Relaxed structures from a DFT study of the reaction GaCl(g) → GaCl* (adsorption of a growth species) on H-covered GaN(000-1)

They can include metastable forms and reference structures, such as a clean host or a free molecule. Learned potentials proposed many of the starting structures, and made any amorphous part.

A slab (ClGa49H27N51), relaxed in r2SCAN+rVV10 with the first 45 atoms held:
128
Lattice="11.0051 0 0 -5.5026 9.5307 0 0 0 25" pbc="T T F"
H 0.884 0.057 6
H 2.359 0.795 6
H 7.762 2.325 6
H 6.386 3.234 6
H 7.861 3.972 6
H 2.26 5.502 6
H 0.884 6.411 6
H 2.359 7.149 6
H -3.243 8.679 6
N 1.834 0 6.337
N 7.337 3.177 6.337
N 1.834 6.354 6.337
H 7.337 0 6.707
H -0.917 1.588 6.707
H 4.586 1.588 6.707
H 1.834 3.177 6.707
H -0.917 4.765 6.707
H 4.585 4.765 6.707
H -3.668 6.354 6.707
H -0.917 7.942 6.707
H 4.585 7.942 6.707
Ga 1.834 0 8.277
Ga 7.337 0 8.277
Ga -0.917 1.588 8.277
Ga 4.586 1.588 8.277
Ga 1.834 3.177 8.277
Ga 7.337 3.177 8.277
Ga -0.917 4.765 8.277
Ga 4.585 4.765 8.277
Ga -3.668 6.354 8.277
Ga 1.834 6.354 8.277
Ga -0.917 7.942 8.277
Ga 4.585 7.942 8.277
N 3.668 0 8.915
N 9.171 0 8.915
N 0.917 1.588 8.915
N 6.42 1.588 8.915
N -1.834 3.177 8.915
N 3.668 3.177 8.915
N 0.917 4.765 8.915
N 6.42 4.765 8.915
N -1.834 6.354 8.915
N 3.668 6.354 8.915
N -4.585 7.942 8.915
N 0.917 7.942 8.915
Ga 9.171 -0.001 10.849
Ga 3.669 3.177 10.849
Ga -1.835 6.354 10.849
Ga 3.663 0.001 10.864
Ga 0.919 1.583 10.864
Ga 6.422 1.593 10.864
Ga 9.165 3.176 10.864
Ga 0.919 4.768 10.861
Ga 6.422 4.761 10.865
Ga 3.666 6.354 10.862
Ga -4.583 7.947 10.865
Ga 0.919 7.94 10.861
N 1.834 0 11.518
N -0.917 1.588 11.502
N 4.585 1.589 11.502
N 1.833 3.178 11.503
N 7.337 3.176 11.518
N -0.916 4.765 11.503
N 4.585 4.766 11.505
N -3.668 6.354 11.502
N 1.834 6.354 11.51
N -0.916 7.942 11.503
N 4.585 7.941 11.505
N 1.833 9.529 11.503
Ga 7.332 0.005 13.442
Ga -0.912 1.598 13.443
Ga 4.591 1.579 13.443
Ga 1.829 3.172 13.442
Ga -0.918 4.759 13.442
Ga 4.591 4.771 13.447
Ga 7.324 6.354 13.444
Ga -0.918 7.949 13.442
Ga 4.591 7.937 13.447
Ga 1.834 -0.001 13.471
Ga 7.336 3.178 13.471
Ga 1.839 6.354 13.45
N 9.17 0.002 14.096
N 0.912 1.599 14.1
N 6.415 1.578 14.099
N -1.823 3.178 14.099
N 3.668 3.174 14.095
N 0.917 4.766 14.099
N 6.415 4.773 14.099
N -1.835 6.354 14.096
N 3.667 6.354 14.103
N 0.918 7.942 14.098
N 6.415 7.934 14.099
N -1.823 9.529 14.099
Ga 9.177 0.002 16.017
Ga 3.675 3.175 16.017
Ga 0.931 4.797 16.03
Ga -1.847 6.354 16.017
Ga 0.931 7.91 16.029
Ga 3.592 0.003 16.059
Ga 0.952 1.522 16.059
Ga 6.455 1.655 16.058
Ga 9.094 3.173 16.058
Ga 6.455 4.701 16.063
Ga 3.64 6.353 16.053
Ga -4.55 8.006 16.063
N -0.916 1.593 16.64
N 4.587 1.584 16.64
N 1.832 3.182 16.639
N -0.918 4.765 16.634
N 4.587 4.761 16.623
N 7.33 6.354 16.642
N -0.918 7.942 16.633
N 4.586 7.946 16.624
N 1.832 9.526 16.639
N 1.835 0.002 16.679
N 7.337 3.175 16.679
N 1.835 6.354 16.711
H 4.563 4.805 17.645
H 4.564 7.902 17.646
H 7.349 0.001 17.659
H 4.578 1.605 17.66
H 10.08 1.573 17.66
H 1.849 3.175 17.66
H -0.92 4.789 17.655
H 7.335 6.353 17.663
H -0.918 7.919 17.654
Ga 1.507 6.363 18.766
Cl 3.774 6.342 19.41

A slab (ClGa49H27N51), relaxed in r2SCAN+rVV10 with the first 45 atoms held:
128
Lattice="11.0051 0 0 -5.5026 9.5307 0 0 0 25" pbc="T T F"
H 0.884 0.057 6
H 2.359 0.795 6
H 7.762 2.325 6
H 6.386 3.234 6
H 7.861 3.972 6
H 2.26 5.502 6
H 0.884 6.411 6
H 2.359 7.149 6
H -3.243 8.679 6
N 1.834 0 6.337
N 7.337 3.177 6.337
N 1.834 6.354 6.337
H 7.337 0 6.707
H -0.917 1.588 6.707
H 4.586 1.588 6.707
H 1.834 3.177 6.707
H -0.917 4.765 6.707
H 4.585 4.765 6.707
H -3.668 6.354 6.707
H -0.917 7.942 6.707
H 4.585 7.942 6.707
Ga 1.834 0 8.277
Ga 7.337 0 8.277
Ga -0.917 1.588 8.277
Ga 4.586 1.588 8.277
Ga 1.834 3.177 8.277
Ga 7.337 3.177 8.277
Ga -0.917 4.765 8.277
Ga 4.585 4.765 8.277
Ga -3.668 6.354 8.277
Ga 1.834 6.354 8.277
Ga -0.917 7.942 8.277
Ga 4.585 7.942 8.277
N 3.668 0 8.915
N 9.171 0 8.915
N 0.917 1.588 8.915
N 6.42 1.588 8.915
N -1.834 3.177 8.915
N 3.668 3.177 8.915
N 0.917 4.765 8.915
N 6.42 4.765 8.915
N -1.834 6.354 8.915
N 3.668 6.354 8.915
N -4.585 7.942 8.915
N 0.917 7.942 8.915
Ga 9.171 0 10.849
Ga 3.668 3.176 10.849
Ga 3.663 0.001 10.864
Ga 0.919 1.583 10.865
Ga 6.422 1.594 10.865
Ga 9.165 3.176 10.864
Ga 0.918 4.767 10.861
Ga 6.423 4.761 10.864
Ga -1.834 6.354 10.85
Ga 3.666 6.354 10.861
Ga -4.582 7.947 10.864
Ga 0.918 7.94 10.861
N 1.834 0 11.519
N -0.917 1.588 11.503
N 4.585 1.589 11.503
N 1.834 3.178 11.504
N 7.337 3.177 11.519
N -0.915 4.765 11.503
N 4.585 4.766 11.503
N -3.669 6.354 11.501
N 1.834 6.354 11.51
N -0.915 7.943 11.504
N 4.585 7.942 11.503
N 1.834 9.529 11.504
Ga 7.33 0.002 13.444
Ga -0.913 1.599 13.445
Ga 4.59 1.577 13.445
Ga 1.827 3.175 13.444
Ga -0.917 4.757 13.445
Ga 4.594 4.767 13.441
Ga 1.833 6.354 13.449
Ga 7.326 6.354 13.442
Ga 4.594 7.941 13.441
Ga -0.917 7.95 13.444
Ga 1.835 0 13.472
Ga 7.337 3.177 13.472
N 3.678 0 14.101
N 9.171 0 14.099
N 0.912 1.599 14.099
N 6.415 1.577 14.099
N -1.825 3.177 14.1
N 3.668 3.177 14.099
N 0.919 4.766 14.103
N 6.414 4.774 14.1
N -1.836 6.354 14.088
N 3.669 6.354 14.091
N 0.919 7.941 14.103
N 6.414 7.934 14.1
Ga 9.174 0.004 16.019
Ga 3.671 3.173 16.019
Ga 0.923 4.803 16.042
Ga -1.836 6.354 16.011
Ga 3.639 6.354 16.02
Ga 0.924 7.905 16.041
Ga 0.95 1.524 16.058
Ga 6.453 1.654 16.057
Ga 9.095 3.178 16.065
Ga 6.464 4.702 16.062
Ga -4.542 8.005 16.062
Ga -1.91 9.53 16.066
N -0.917 1.591 16.642
N 4.586 1.586 16.642
N 1.831 3.183 16.642
N -0.921 4.762 16.622
N 4.586 4.769 16.632
N -3.669 6.354 16.64
N -0.921 7.946 16.622
N 4.586 7.939 16.632
N 1.831 9.525 16.641
N 1.831 0.004 16.68
N 7.334 3.173 16.68
N 1.843 6.354 16.711
H -0.909 4.838 17.643
H -0.909 7.869 17.643
H 7.342 0.007 17.662
H 4.579 1.599 17.662
H 10.081 1.578 17.662
H 1.839 3.17 17.662
H 4.572 4.78 17.653
H -3.63 6.353 17.66
H 4.571 7.928 17.653
Ga 2.16 6.362 18.767
Cl -0.109 6.349 19.405
